Relaxed structures from a DFT study of interstitial H near the interface of GeO2 on Ge(001)

They can include metastable forms and reference structures, such as a clean host or a free molecule. Learned potentials proposed many of the starting structures, and made any amorphous part.

A periodic cell (Ge124H7O63, charge -1), relaxed in r2SCAN:
194
Lattice="11.3532 0 0 0 11.3532 0 0.4811 -0.3806 28.5721" pbc="T T T"
H 4.348 9.276 0.039
O 5.012 4.827 0.105
O 5.804 0.555 0.593
O 3.176 2.812 0.817
O 8.591 8.212 0.778
H 11.161 5.41 1.025
Ge 7.229 1.356 1.318
Ge 2.034 7.418 1.279
Ge 9.775 9.457 1.304
Ge 1.983 1.637 1.446
Ge 4.292 4.017 1.51
Ge 10.195 4.339 1.526
Ge 3.87 9.152 1.469
Ge 7.467 7.097 1.657
Ge 8.619 11.172 2.645
Ge 2.952 5.618 2.743
Ge 0.205 8.381 2.655
Ge 3.067 11.16 2.7
Ge 0.192 2.732 2.757
Ge 5.929 2.777 2.829
Ge 5.744 8.34 2.843
Ge 8.756 5.576 3.023
Ge 10.084 1.243 4.088
Ge 1.537 9.862 4.147
Ge 4.505 1.238 4.153
Ge 1.564 4.181 4.192
Ge 7.199 9.837 4.162
Ge 7.274 4.152 4.318
Ge 4.409 6.892 4.269
Ge 10.23 7.027 4.264
Ge 3.034 2.706 5.529
Ge 8.723 2.67 5.601
Ge 2.976 8.403 5.578
Ge 8.689 8.438 5.566
Ge 0.126 11.236 5.59
Ge 5.87 11.232 5.65
Ge 5.825 5.53 5.709
Ge 0.215 5.565 5.684
Ge 1.584 1.314 6.967
Ge 10.119 4.119 7.032
Ge 7.285 7.007 7.011
Ge 4.418 9.803 7.015
Ge 10.08 9.824 7.042
Ge 7.305 1.277 7.052
Ge 4.41 4.081 7.061
Ge 1.623 6.984 7.072
Ge 2.99 -0.112 8.394
Ge 0.197 2.712 8.443
Ge 5.861 2.679 8.447
Ge 8.683 5.559 8.411
Ge 0.161 8.391 8.443
Ge 5.858 8.402 8.443
Ge 3.025 5.542 8.482
Ge 8.698 11.23 8.499
Ge 4.405 1.279 9.845
Ge 7.276 4.132 9.82
Ge 1.599 9.819 9.829
Ge 10.151 1.297 9.889
Ge 1.592 4.122 9.899
Ge 4.464 6.969 9.877
Ge 10.085 6.967 9.856
Ge 7.253 9.815 9.904
Ge 8.711 2.755 11.243
Ge 0.215 -0.151 11.292
Ge 5.782 -0.127 11.287
Ge 3.033 2.696 11.31
Ge 5.869 5.51 11.261
Ge 11.502 5.552 11.278
Ge 3.034 8.428 11.253
Ge 8.685 8.378 11.303
Ge 7.236 1.349 12.589
Ge 1.599 7.002 12.627
Ge 1.669 1.22 12.742
Ge 4.446 4.136 12.73
Ge 10.119 4.125 12.729
Ge 7.252 6.918 12.68
Ge 10.127 9.812 12.709
Ge 4.42 9.79 12.771
Ge 8.551 -0.136 13.958
Ge 11.571 2.647 14.075
Ge 5.894 2.718 14.139
Ge 2.98 5.6 14.063
Ge 8.7 5.586 14.131
Ge 0.244 8.381 14.124
Ge 5.88 8.354 14.107
Ge 3.051 -0.154 14.312
Ge 10.035 1.227 15.352
Ge 1.584 4.155 15.446
Ge 10.133 7.006 15.545
Ge 7.051 9.988 15.471
Ge 7.278 4.181 15.566
Ge 4.304 7.047 15.55
Ge 4.535 1.335 15.678
Ge 1.548 9.78 15.748
Ge 9.021 8.979 16.493
Ge 10.827 10.734 16.714
Ge 8.984 2.908 16.779
Ge 11.336 5.32 16.846
Ge 5.62 5.477 16.846
Ge 3.286 3.096 16.86
Ge 3.029 8.438 17.247
O 10.154 4.096 17.345
H 7.307 0.473 17.452
O 4.443 4.305 17.499
Ge 5.801 0.468 17.59
H 0.653 5.684 18.152
O 6.363 6.432 18.156
O 8.423 8.751 18.169
O 10.723 0.127 18.347
O 8.488 2.203 18.335
O 2.527 2.457 18.346
Ge 4.724 9.802 18.459
O 2.189 7.478 18.581
H 5.434 1.484 18.71
O 10.722 7.431 19.352
O 6.696 3.932 19.536
O 3.649 10.821 19.453
Ge 9.222 8.324 19.648
O 5.558 8.754 19.646
Ge 6.368 7.211 19.721
O 1.06 9.727 19.667
Ge 8.192 3.04 19.82
Ge 1 7.992 19.776
Ge 11.019 10.755 19.896
Ge 2.568 2.974 20.008
O 9.54 4.054 20.246
O 3.78 4.204 20.276
O 1.05 3.752 20.369
O 7.979 7.39 20.432
O 9.691 9.779 20.523
Ge 5.45 4.423 20.685
O 5.616 6.147 20.922
Ge 3.831 0.205 21
O 11.469 0.693 20.951
O 2.804 1.609 21.071
O 7.939 1.876 21.102
Ge 10.931 3.901 21.284
O 5.494 0.622 21.388
O 1.296 7.57 21.457
Ge 6.483 1.884 22.075
O 5.8 3.499 22.138
O 10.913 5.416 22.108
O 3.343 10.33 22.135
Ge 11.217 1.084 22.629
O 10.684 2.74 22.561
O 5.612 8.467 22.609
Ge 0.452 6.737 22.757
O 10.026 -0.009 23.233
Ge 4.364 9.532 23.291
O 3.383 2.815 23.596
O 10.47 7.571 23.591
O 1.244 0.973 23.703
O 6.934 1.533 23.714
O 7.704 6.472 23.666
Ge 6.103 7.208 23.758
O 1.712 6.248 23.876
H 3.91 3.523 23.985
O 4.681 6.143 23.953
O 3.214 8.616 24.233
O 5.009 10.82 24.285
Ge 2.073 2.234 24.585
Ge 9.245 6.748 24.57
Ge 3.19 6.906 24.57
O 7.919 10.375 24.639
Ge 6.561 0.128 24.67
Ge 9.528 -0.273 24.894
O 0.984 3.567 24.87
O 10.013 5.254 25.083
O 6.029 8.231 25.19
O 10.492 9.789 25.545
H 9.523 0.98 25.743
O 2.781 1.54 26.027
Ge 11.212 4.319 25.956
O 8.75 7.647 26.007
O 6.46 0.715 26.321
O 3.092 6.597 26.292
Ge 7.111 8.02 26.528
O 1.718 10.199 26.468
O 10.364 3.002 26.761
O 0.493 7.73 26.854
Ge 11.547 9.444 26.867
Ge 2.663 0.166 27.08
O 0.801 5.107 27.215
O 6.42 6.612 27.29
Ge 1.729 6.603 27.424
O 6.924 9.467 27.497
O 4.212 10.8 27.471
O 8.122 4.337 27.649
Ge 5.954 10.952 27.558
Ge 9.367 3.215 28.202
Ge 6.963 5.404 28.442
O 10.83 9.894 28.404
O 1.781 0.648 28.511
O 8.621 1.639 28.515

A periodic cell (Ge124H7O63, charge +1), relaxed in r2SCAN:
194
Lattice="11.3532 0 0 0 11.3532 0 0.4811 -0.3806 28.5721" pbc="T T T"
O 5.006 4.829 0.101
H 4.364 9.268 0.064
O 5.781 0.562 0.59
O 3.162 2.825 0.815
O 8.57 8.224 0.777
H 11.138 5.421 1.02
Ge 7.205 1.366 1.315
Ge 2.03 7.44 1.289
Ge 9.756 9.47 1.292
Ge 1.969 1.65 1.433
Ge 4.279 4.028 1.506
Ge 10.177 4.353 1.537
Ge 3.866 9.166 1.488
Ge 7.448 7.11 1.657
Ge 0.187 8.399 2.65
Ge 8.602 11.184 2.641
Ge 2.941 5.631 2.743
Ge 3.051 11.178 2.7
Ge 0.179 2.744 2.755
Ge 5.911 2.789 2.829
Ge 5.734 8.351 2.862
Ge 8.737 5.594 3.026
Ge 10.068 1.256 4.085
Ge 1.519 9.878 4.143
Ge 4.486 1.254 4.154
Ge 1.55 4.193 4.192
Ge 7.188 9.857 4.169
Ge 7.256 4.166 4.316
Ge 4.392 6.902 4.277
Ge 10.214 7.045 4.263
Ge 3.02 2.721 5.532
Ge 8.705 2.685 5.598
Ge 2.956 8.419 5.577
Ge 8.676 8.455 5.569
Ge 0.109 11.251 5.588
Ge 5.809 5.541 5.713
Ge 0.198 5.581 5.681
Ge 5.851 11.253 5.655
Ge 1.567 1.328 6.966
Ge 10.099 4.134 7.027
Ge 7.268 7.024 7.009
Ge 4.397 9.819 7.013
Ge 10.065 9.843 7.045
Ge 7.282 1.307 7.057
Ge 4.392 4.097 7.067
Ge 1.602 7.002 7.073
Ge 2.972 -0.098 8.396
Ge 0.18 2.73 8.435
Ge 8.666 5.578 8.408
Ge 5.836 8.416 8.438
Ge 11.493 8.407 8.449
Ge 8.674 -0.102 8.491
Ge 5.845 2.708 8.465
Ge 3.005 5.56 8.48
Ge 4.385 1.296 9.845
Ge 7.261 4.175 9.84
Ge 1.584 9.828 9.836
Ge 10.126 1.318 9.876
Ge 1.571 4.14 9.892
Ge 4.445 6.984 9.876
Ge 10.067 6.975 9.861
Ge 7.233 9.829 9.892
Ge 8.709 2.789 11.241
Ge 0.19 -0.129 11.274
Ge 5.766 -0.117 11.279
Ge 3.01 2.718 11.301
Ge 5.845 5.552 11.292
Ge 11.486 5.563 11.283
Ge 3.012 8.422 11.261
Ge 8.654 8.392 11.295
Ge 7.206 1.391 12.558
Ge 1.579 6.996 12.649
Ge 1.615 1.259 12.715
Ge 4.415 4.157 12.732
Ge 7.228 6.971 12.726
Ge 10.122 9.806 12.677
Ge 10.098 4.161 12.75
Ge 4.378 9.822 12.761
Ge 8.615 -0.042 13.878
Ge 5.877 2.747 14.121
Ge 11.555 2.674 14.094
Ge 2.962 5.593 14.107
Ge 11.573 8.384 14.128
Ge 8.671 5.606 14.162
Ge 5.772 8.364 14.152
Ge 2.973 -0.136 14.253
Ge 7.318 9.847 15.311
Ge 10.036 1.243 15.369
Ge 1.589 4.122 15.524
Ge 4.564 1.227 15.574
Ge 7.255 4.184 15.585
Ge 4.254 7.032 15.635
Ge 10.168 6.967 15.568
Ge 1.531 9.784 15.73
Ge 9.161 8.943 16.591
Ge 10.868 10.779 16.735
Ge 8.935 2.88 16.79
Ge 3.409 3.021 16.804
Ge 6.044 -0.222 16.895
Ge 11.325 5.28 16.925
Ge 5.626 5.482 16.901
O 10.115 4.061 17.342
Ge 2.917 8.411 17.292
O 4.477 4.234 17.525
H 6.905 0.645 17.812
O 6.325 6.472 18.208
O 8.387 8.818 18.196
O 10.814 0.21 18.349
O 8.443 2.159 18.344
H 0.56 5.655 18.265
Ge 4.669 9.762 18.367
O 2.817 2.225 18.49
H 3.152 1.289 18.587
O 2.087 7.454 18.613
O 3.921 -0.172 19.238
O 10.672 7.521 19.39
O 6.744 3.934 19.566
O 5.475 8.814 19.649
Ge 9.181 8.419 19.698
O 1.092 9.78 19.659
Ge 8.252 3.042 19.827
Ge 6.32 7.279 19.767
Ge 0.956 8.044 19.832
Ge 11.055 10.824 19.908
Ge 2.655 2.934 20.212
O 9.637 4.04 20.164
O 1.092 3.64 20.259
O 3.85 4.168 20.303
O 7.922 7.504 20.477
O 9.689 9.89 20.514
Ge 5.528 4.442 20.734
O 5.593 6.17 20.934
Ge 4.028 0.2 20.956
O 11.497 0.751 20.972
O 2.875 1.506 21.154
O 8.071 1.966 21.19
Ge 10.995 3.903 21.245
O 5.644 0.749 21.279
O 1.275 7.7 21.515
O 11.059 5.469 21.935
O 3.575 10.153 21.853
Ge 6.598 1.944 22.133
O 5.875 3.546 22.194
O 10.785 2.805 22.569
O 5.732 8.38 22.584
Ge 11.242 1.12 22.663
Ge 0.478 6.76 22.778
Ge 4.471 9.459 23.188
O 10.013 0.073 23.257
O 3.376 2.861 23.574
O 10.458 7.533 23.583
O 1.291 0.971 23.694
O 7.737 6.397 23.72
O 6.978 1.549 23.765
Ge 6.155 7.158 23.801
O 1.748 6.249 23.869
H 3.924 3.542 23.985
O 4.706 6.13 23.983
O 3.264 8.618 24.12
O 5.052 10.847 24.076
Ge 2.115 2.224 24.602
Ge 9.271 6.717 24.618
Ge 3.218 6.926 24.569
O 7.935 10.367 24.627
Ge 6.571 0.104 24.657
Ge 9.533 -0.266 24.916
O 1.009 3.53 24.912
O 10.089 5.238 25.074
O 6.069 8.249 25.182
O 10.51 9.78 25.509
H 9.514 0.959 25.804
O 2.864 1.493 25.997
Ge 11.252 4.303 25.999
O 8.771 7.635 26.035
O 6.401 0.673 26.298
O 3.105 6.688 26.295
Ge 7.127 8.019 26.546
O 1.707 10.193 26.457
O 10.38 3.004 26.797
O 0.474 7.723 26.86
Ge 11.536 9.44 26.861
Ge 2.672 0.141 27.076
O 0.864 5.106 27.226
O 6.412 6.607 27.272
Ge 1.742 6.631 27.432
O 6.944 9.465 27.511
O 4.203 10.736 27.46
O 8.127 4.358 27.647
Ge 5.94 10.926 27.567
Ge 9.352 3.222 28.218
Ge 6.952 5.409 28.439
O 10.802 9.902 28.386
O 1.785 0.656 28.491
O 8.589 1.652 28.51

A periodic cell (Ge124H7O63, net moment 1 μB), relaxed in r2SCAN:
194
Lattice="11.3532 0 0 0 11.3532 0 0.4811 -0.3806 28.5721" pbc="T T T"
O 5.006 4.827 0.108
H 4.35 9.274 0.052
O 5.794 0.558 0.596
O 3.164 2.82 0.822
O 8.579 8.219 0.786
H 11.149 5.421 1.03
Ge 7.216 1.363 1.318
Ge 2.026 7.427 1.281
Ge 9.763 9.466 1.302
Ge 1.971 1.644 1.443
Ge 4.282 4.023 1.512
Ge 10.183 4.348 1.528
Ge 3.862 9.159 1.478
Ge 7.454 7.103 1.659
Ge 8.609 11.182 2.646
Ge 2.944 5.629 2.745
Ge 0.195 8.392 2.652
Ge 3.057 11.17 2.701
Ge 0.182 2.743 2.757
Ge 5.918 2.785 2.83
Ge 5.735 8.349 2.852
Ge 8.745 5.587 3.024
Ge 10.074 1.256 4.088
Ge 1.526 9.874 4.146
Ge 4.494 1.249 4.155
Ge 1.554 4.193 4.192
Ge 7.19 9.853 4.165
Ge 7.262 4.164 4.318
Ge 4.397 6.903 4.274
Ge 10.219 7.041 4.263
Ge 3.025 2.72 5.529
Ge 8.712 2.684 5.601
Ge 2.964 8.417 5.579
Ge 8.68 8.453 5.565
Ge 0.117 11.25 5.589
Ge 5.815 5.542 5.711
Ge 0.205 5.58 5.683
Ge 5.86 11.249 5.654
Ge 1.575 1.33 6.965
Ge 10.108 4.134 7.029
Ge 7.275 7.024 7.008
Ge 4.406 9.818 7.014
Ge 10.069 9.841 7.041
Ge 7.293 1.3 7.057
Ge 4.398 4.096 7.063
Ge 1.61 7 7.073
Ge 2.982 -0.095 8.392
Ge 0.19 2.731 8.439
Ge 8.673 5.578 8.407
Ge 0.147 8.407 8.445
Ge 5.847 8.417 8.44
Ge 8.688 -0.104 8.497
Ge 5.85 2.703 8.455
Ge 3.013 5.559 8.481
Ge 4.396 1.295 9.845
Ge 7.267 4.166 9.826
Ge 1.589 9.834 9.826
Ge 10.141 1.318 9.884
Ge 1.582 4.139 9.897
Ge 4.453 6.986 9.874
Ge 10.076 6.978 9.859
Ge 7.244 9.831 9.897
Ge 8.709 2.785 11.236
Ge 3.015 8.434 11.249
Ge 0.214 -0.124 11.285
Ge 5.777 -0.115 11.284
Ge 3.025 2.716 11.306
Ge 5.854 5.543 11.277
Ge 11.494 5.567 11.282
Ge 8.671 8.397 11.299
Ge 7.214 1.391 12.568
Ge 1.588 7.012 12.636
Ge 1.652 1.252 12.737
Ge 4.433 4.155 12.731
Ge 10.105 4.152 12.737
Ge 7.248 6.957 12.705
Ge 10.14 9.812 12.689
Ge 4.378 9.826 12.759
Ge 8.608 -0.049 13.899
Ge 5.883 2.74 14.136
Ge 11.566 2.673 14.081
Ge 2.962 5.598 14.076
Ge 5.759 8.336 14.116
Ge 0.245 8.397 14.136
Ge 8.688 5.604 14.151
Ge 3.024 -0.127 14.305
Ge 7.275 9.825 15.278
Ge 10.054 1.245 15.375
Ge 1.602 4.133 15.478
Ge 7.275 4.183 15.572
Ge 4.267 7.011 15.608
Ge 10.17 6.979 15.552
Ge 4.558 1.306 15.652
Ge 1.558 9.789 15.757
Ge 9.127 8.95 16.566
Ge 10.862 10.762 16.74
Ge 8.967 2.903 16.79
Ge 3.319 3.056 16.886
Ge 11.352 5.29 16.886
Ge 5.633 5.46 16.878
H 7.411 0.256 17.191
Ge 3.008 8.432 17.275
O 10.133 4.093 17.353
Ge 5.916 0.331 17.47
O 4.468 4.271 17.519
H 0.63 5.676 18.204
O 6.368 6.44 18.171
O 8.408 8.783 18.189
O 8.45 2.177 18.324
O 10.731 0.15 18.364
O 2.568 2.416 18.363
Ge 4.745 9.763 18.452
H 5.708 1.366 18.591
O 2.162 7.486 18.599
O 10.711 7.476 19.342
O 3.729 10.893 19.374
O 6.693 3.905 19.544
Ge 9.21 8.35 19.678
O 5.547 8.738 19.67
O 1.066 9.756 19.68
Ge 8.196 3.018 19.823
Ge 6.364 7.196 19.753
Ge 0.986 8.019 19.803
Ge 11.021 10.781 19.921
Ge 2.573 2.945 20.028
O 9.556 4.025 20.217
O 1.051 3.724 20.348
O 3.789 4.171 20.292
O 7.977 7.398 20.449
O 9.685 9.808 20.536
Ge 5.457 4.397 20.707
O 5.616 6.123 20.935
Ge 3.861 0.193 20.971
O 11.445 0.726 20.968
O 2.797 1.567 21.074
O 7.965 1.867 21.117
O 5.515 0.647 21.337
Ge 10.938 3.897 21.275
O 1.278 7.603 21.479
O 10.918 5.44 22.043
O 3.392 10.262 22.044
Ge 6.506 1.873 22.087
O 5.825 3.49 22.16
O 10.696 2.769 22.58
O 5.635 8.426 22.603
Ge 11.204 1.103 22.655
Ge 0.442 6.735 22.765
O 10.003 0.02 23.252
Ge 4.38 9.498 23.254
O 3.384 2.806 23.593
O 10.455 7.559 23.593
O 1.244 0.969 23.707
O 6.945 1.506 23.72
O 7.703 6.443 23.689
Ge 6.105 7.183 23.778
O 1.707 6.235 23.871
H 3.926 3.5 23.989
O 4.676 6.127 23.967
O 3.212 8.603 24.194
O 5.006 10.813 24.224
Ge 2.083 2.223 24.593
Ge 9.242 6.734 24.588
Ge 3.183 6.9 24.567
O 7.915 10.351 24.648
Ge 6.553 0.099 24.667
Ge 9.515 -0.28 24.911
O 0.996 3.554 24.888
O 10.034 5.246 25.079
O 6.027 8.23 25.193
O 10.5 9.783 25.534
H 9.498 0.959 25.781
O 2.795 1.516 26.024
Ge 11.221 4.309 25.968
O 8.748 7.637 26.021
O 6.432 0.694 26.311
O 3.08 6.62 26.292
Ge 7.107 8.018 26.535
O 1.716 10.177 26.484
O 10.363 2.999 26.77
O 0.467 7.72 26.875
Ge 11.535 9.438 26.871
Ge 2.659 0.15 27.085
O 0.809 5.1 27.225
O 6.407 6.611 27.291
Ge 1.721 6.606 27.427
O 6.921 9.462 27.508
O 4.203 10.78 27.483
Ge 5.944 10.942 27.564
O 8.119 4.347 27.651
Ge 9.358 3.219 28.204
Ge 6.953 5.406 28.443
O 10.807 9.902 28.4
O 1.774 0.648 28.511
O 8.607 1.646 28.517

A periodic cell (Ge124H7O63, net moment 1 μB), relaxed in r2SCAN:
194
Lattice="11.3532 0 0 0 11.3532 0 0.4811 -0.3806 28.5721" pbc="T T T"
O 5.033 4.791 0.09
H 4.361 9.261 0.061
O 5.772 0.561 0.576
O 3.161 2.827 0.798
O 8.569 8.227 0.767
H 11.138 5.42 1.01
Ge 7.191 1.367 1.312
Ge 2.022 7.449 1.307
Ge 9.744 9.487 1.274
Ge 1.976 1.651 1.434
Ge 4.28 4.023 1.5
Ge 10.184 4.355 1.545
Ge 3.87 9.169 1.488
Ge 7.455 7.114 1.658
Ge 0.185 8.425 2.645
Ge 8.603 11.195 2.637
Ge 2.952 5.635 2.74
Ge 3.064 11.186 2.699
Ge 0.193 2.75 2.757
Ge 5.911 2.793 2.831
Ge 5.743 8.357 2.857
Ge 8.749 5.604 3.028
Ge 10.08 1.263 4.081
Ge 1.53 9.893 4.139
Ge 4.498 1.257 4.16
Ge 1.567 4.199 4.193
Ge 7.199 9.862 4.169
Ge 7.268 4.172 4.312
Ge 4.409 6.906 4.271
Ge 10.226 7.06 4.259
Ge 3.038 2.729 5.535
Ge 8.724 2.696 5.592
Ge 2.975 8.431 5.561
Ge 8.693 8.466 5.569
Ge 0.126 11.265 5.587
Ge 5.828 5.55 5.71
Ge 0.22 5.598 5.677
Ge 5.87 11.261 5.657
Ge 1.587 1.339 6.968
Ge 10.122 4.147 7.021
Ge 7.29 7.031 7.009
Ge 4.416 9.824 7.009
Ge 10.088 9.853 7.042
Ge 7.307 1.317 7.052
Ge 4.416 4.106 7.066
Ge 1.633 7.02 7.061
Ge 2.997 -0.089 8.395
Ge 0.207 2.749 8.433
Ge 8.696 5.59 8.408
Ge 0.175 8.42 8.44
Ge 5.862 8.427 8.436
Ge 8.7 -0.09 8.486
Ge 5.873 2.718 8.46
Ge 3.032 5.577 8.47
Ge 4.417 1.304 9.84
Ge 7.291 4.182 9.836
Ge 1.611 9.84 9.84
Ge 10.156 1.33 9.868
Ge 1.604 4.163 9.885
Ge 4.475 6.993 9.872
Ge 10.112 6.989 9.85
Ge 7.265 9.841 9.889
Ge 8.743 2.797 11.236
Ge 0.221 -0.105 11.275
Ge 5.795 -0.111 11.276
Ge 3.044 2.736 11.286
Ge 5.881 5.563 11.287
Ge 11.524 5.582 11.281
Ge 3.047 8.434 11.26
Ge 8.706 8.409 11.279
Ge 7.244 1.394 12.553
Ge 1.656 1.284 12.706
Ge 4.455 4.163 12.728
Ge 10.138 4.169 12.741
Ge 1.619 7.009 12.654
Ge 7.285 6.987 12.697
Ge 10.159 9.828 12.686
Ge 4.412 9.832 12.766
Ge 8.646 -0.022 13.9
Ge 0.246 2.693 14.091
Ge 5.924 2.747 14.114
Ge 3.008 5.599 14.102
Ge 8.706 5.614 14.14
Ge 0.279 8.424 14.13
Ge 5.822 8.355 14.123
Ge 2.989 -0.132 14.248
Ge 7.341 9.847 15.315
Ge 10.088 1.263 15.386
Ge 1.649 4.119 15.527
Ge 10.21 6.982 15.521
Ge 4.575 1.255 15.551
Ge 7.307 4.186 15.579
Ge 4.287 7.061 15.616
Ge 1.613 9.761 15.786
Ge 9.199 8.938 16.581
Ge 10.916 10.773 16.725
Ge 9.004 2.921 16.819
Ge 5.642 5.475 16.849
Ge 3.424 2.99 16.86
Ge 11.379 5.318 16.886
Ge 5.999 11.098 16.881
O 10.16 4.126 17.387
Ge 2.736 8.127 17.408
O 4.508 4.249 17.517
H 6.836 0.545 17.883
H 0.627 5.806 18.188
O 6.364 6.449 18.168
O 8.431 8.732 18.18
Ge 4.607 9.554 18.21
O 10.769 0.207 18.338
O 2.905 2.152 18.393
O 8.498 2.226 18.384
H 3.496 0.469 18.734
O 2.172 7.388 19.056
O 3.879 11.076 19.262
O 6.682 3.92 19.556
O 10.665 7.495 19.575
O 5.485 8.797 19.567
Ge 6.298 7.244 19.724
Ge 9.158 8.392 19.728
O 1.013 9.795 19.695
Ge 8.229 3.113 19.851
Ge 10.97 10.834 19.906
Ge 2.593 2.866 19.981
O 0.962 3.448 20.014
Ge 0.926 8.078 20.056
O 3.735 4.135 20.315
O 9.546 4.182 20.287
O 7.871 7.494 20.488
O 9.59 9.914 20.502
Ge 5.418 4.426 20.678
O 5.51 6.155 20.872
Ge 3.964 0.242 21.012
O 11.37 0.768 20.98
O 2.779 1.499 21.074
Ge 11.05 3.928 21.143
O 8.032 2.007 21.196
O 5.588 0.785 21.252
O 11.573 5.465 21.713
O 1.113 7.995 21.799
O 3.567 10.14 21.833
Ge 6.547 1.985 22.115
O 5.801 3.571 22.166
O 10.831 2.9 22.535
O 5.673 8.319 22.592
Ge 11.176 1.189 22.657
Ge 0.429 6.764 22.836
Ge 4.443 9.437 23.184
O 9.91 0.219 23.309
O 10.252 7.341 23.489
O 3.381 2.769 23.575
O 1.224 0.968 23.689
O 6.911 1.569 23.749
O 7.598 6.26 23.794
Ge 6.055 7.099 23.825
H 3.886 3.509 23.934
O 4.585 6.113 24.018
O 5.034 10.837 24.043
O 1.605 6.325 24.06
O 3.228 8.64 24.141
Ge 6.539 0.116 24.637
Ge 2.086 2.195 24.593
Ge 9.152 6.598 24.642
Ge 3.139 6.963 24.635
O 7.9 10.373 24.629
Ge 9.498 -0.267 24.945
O 1.026 3.536 24.924
O 10.029 5.159 25.112
O 6.009 8.221 25.186
O 10.513 9.758 25.443
H 9.471 0.879 25.933
O 2.812 1.454 25.996
Ge 11.254 4.279 26.016
O 8.716 7.606 26.017
O 6.358 0.677 26.282
O 3.087 6.767 26.368
Ge 7.078 8.005 26.543
O 1.684 10.148 26.483
O 10.407 2.971 26.826
Ge 11.487 9.426 26.843
O 11.76 7.708 26.906
Ge 2.641 0.111 27.083
O 0.86 5.104 27.23
O 6.384 6.596 27.29
Ge 1.704 6.644 27.473
O 6.925 9.466 27.488
O 4.183 10.72 27.453
O 8.156 4.376 27.641
Ge 5.918 10.926 27.555
Ge 9.358 3.219 28.228
O 10.723 9.926 28.341
Ge 6.961 5.401 28.446
O 1.774 0.635 28.506
O 8.568 1.661 28.504
